Relaxed structures: Pnnm CaCl2(010) on Fm-3m KCl(100)

3 cells of CaCl2(010) on 4 of KCl(100), with [100] along [001]; the film is strained by +0.6% and +0.4% in the plane and −0.6% along its normal. The learned potential PET-MAD placed the film on the substrate, for up to three pairs of terminations. DFT then relaxed up to 6 Å on each side of the interface, with the rest of the substrate held and the rest of the film rigid, and the same atoms of each slab alone.

The interface (18 Ca, 60 Cl and 24 K atoms), relaxed in r2SCAN+rVV10:
102
Lattice="4.4126 4.4126 0 -8.8252 8.8252 0 0 0 50.4" pbc="T T F"
Cl -0.002 0.002 6.874
K -2.207 2.208 6.899
K 2.205 2.208 6.899
Cl -4.415 4.414 6.874
Cl -0.002 4.414 6.874
K -6.62 6.621 6.899
K -2.207 6.621 6.899
Cl -4.415 8.827 6.874
Cl -2.204 2.209 9.992
Cl 2.209 2.209 9.992
K -4.405 4.418 9.992
K 0.007 4.418 9.992
Cl -6.617 6.622 9.992
Cl -2.204 6.622 9.992
K -8.818 8.83 9.992
K -4.405 8.83 9.992
Cl 0 0 13.116
K -2.206 2.206 13.116
K 2.206 2.206 13.116
Cl -4.413 4.413 13.116
Cl 0 4.413 13.116
K -6.619 6.619 13.116
K -2.206 6.619 13.116
Cl -4.413 8.825 13.116
K 0 0 16.236
Cl -2.206 2.206 16.236
Cl 2.206 2.206 16.236
K -4.413 4.413 16.236
K 0 4.413 16.236
Cl -6.619 6.619 16.236
Cl -2.206 6.619 16.236
K -4.413 8.825 16.236
Cl -0.004 0.08 19.338
Cl -4.358 4.421 19.341
K -2.178 6.649 19.311
Cl -4.42 8.816 19.332
K -6.573 11.06 19.3
K 2.163 6.59 19.374
K -2.222 11.03 19.409
Cl -0.042 4.372 19.456
Cl -2.08 6.743 22.282
Cl -6.477 11.155 22.265
K 0.109 0.114 22.43
K -4.31 4.525 22.446
K -4.412 8.819 22.542
Cl -2.236 11.012 22.515
K -0.074 4.304 22.749
Cl 2.058 6.455 23.267
Cl 0.583 1.863 25.246
Cl -2.503 4.966 25.264
Cl -5.199 7.986 25.541
Ca -1.934 2.442 26.025
Ca -4.756 5.534 26.511
Ca -7.656 8.431 26.493
Cl 2.896 4.287 27.129
Cl -0.092 7.259 27.143
Cl -2.97 10.221 27.225
Cl -0.724 3.625 28.359
Cl -3.666 6.561 28.673
Cl -6.617 9.51 28.664
Ca 1.788 3.255 29.428
Ca -1.087 6.137 29.435
Ca -4.04 9.139 29.506
Cl 1.371 5.724 30.523
Cl -1.571 8.666 30.523
Cl -4.512 11.608 30.523
Cl 0.636 2.046 31.592
Cl -2.306 4.988 31.592
Cl -5.248 7.93 31.592
Ca -1.842 2.511 32.665
Ca -4.784 5.453 32.665
Ca -7.725 8.395 32.665
Cl 3.033 4.445 33.736
Cl 0.091 7.387 33.736
Cl -2.851 10.329 33.736
Cl -0.644 3.712 34.808
Cl -3.586 6.653 34.808
Cl -6.528 9.595 34.808
Ca 1.834 3.248 35.88
Ca -1.108 6.189 35.88
Ca -4.05 9.131 35.88
Cl 1.371 5.724 36.953
Cl -1.571 8.666 36.953
Cl -4.512 11.608 36.953
Cl 0.636 2.046 38.022
Cl -2.306 4.988 38.022
Cl -5.248 7.93 38.022
Ca -1.841 2.512 39.088
Ca -4.783 5.453 39.088
Ca -7.725 8.395 39.088
Cl 2.985 4.396 40.074
Cl 0.044 7.338 40.074
Cl -2.898 10.279 40.074
Cl -0.733 3.62 41.308
Cl -3.675 6.562 41.308
Cl -6.617 9.504 41.308
Ca 1.866 3.279 42.261
Ca -1.076 6.221 42.261
Ca -4.017 9.162 42.261
Cl 1.142 5.495 43.526
Cl -1.8 8.436 43.526
Cl -4.742 11.378 43.526

The strained slab of Pnnm CaCl2(010) alone (18 Ca and 36 Cl atoms), relaxed in r2SCAN+rVV10:
54
Lattice="4.4126 4.4126 0 -8.8252 8.8252 0 0 0 32" pbc="T T F"
Cl 0.411 1.822 6.75
Cl -5.481 7.697 6.747
Cl -2.521 4.776 6.76
Ca -1.809 2.548 8.013
Ca -4.753 5.482 8.012
Ca -7.699 8.425 8.011
Cl -0.007 7.287 8.948
Cl 2.933 4.35 8.951
Cl -2.947 10.231 8.953
Cl -0.698 3.655 10.206
Cl -3.64 6.599 10.201
Cl -6.578 9.542 10.198
Ca 1.834 3.246 11.183
Ca -1.108 6.189 11.181
Ca -4.049 9.13 11.182
Cl 1.371 5.724 12.25
Cl -1.571 8.666 12.25
Cl -4.512 11.608 12.25
Cl 0.636 2.046 13.319
Cl -2.306 4.988 13.319
Cl -5.248 7.93 13.319
Ca -1.842 2.511 14.392
Ca -4.784 5.453 14.392
Ca -7.725 8.395 14.392
Cl 3.033 4.445 15.463
Cl 0.091 7.387 15.463
Cl -2.851 10.329 15.463
Cl -0.644 3.712 16.535
Cl -3.586 6.653 16.535
Cl -6.528 9.595 16.535
Ca 1.834 3.248 17.608
Ca -1.108 6.189 17.608
Ca -4.05 9.131 17.608
Cl 1.371 5.724 18.68
Cl -1.571 8.666 18.68
Cl -4.512 11.608 18.68
Cl 0.636 2.046 19.749
Cl -2.306 4.988 19.749
Cl -5.248 7.93 19.749
Ca -1.841 2.512 20.815
Ca -4.783 5.453 20.815
Ca -7.725 8.395 20.815
Cl 2.985 4.396 21.801
Cl 0.044 7.338 21.801
Cl -2.898 10.279 21.801
Cl -0.733 3.62 23.035
Cl -3.675 6.562 23.035
Cl -6.617 9.504 23.035
Ca 1.866 3.279 23.988
Ca -1.076 6.221 23.988
Ca -4.017 9.162 23.988
Cl 1.142 5.495 25.253
Cl -1.8 8.436 25.253
Cl -4.742 11.378 25.253
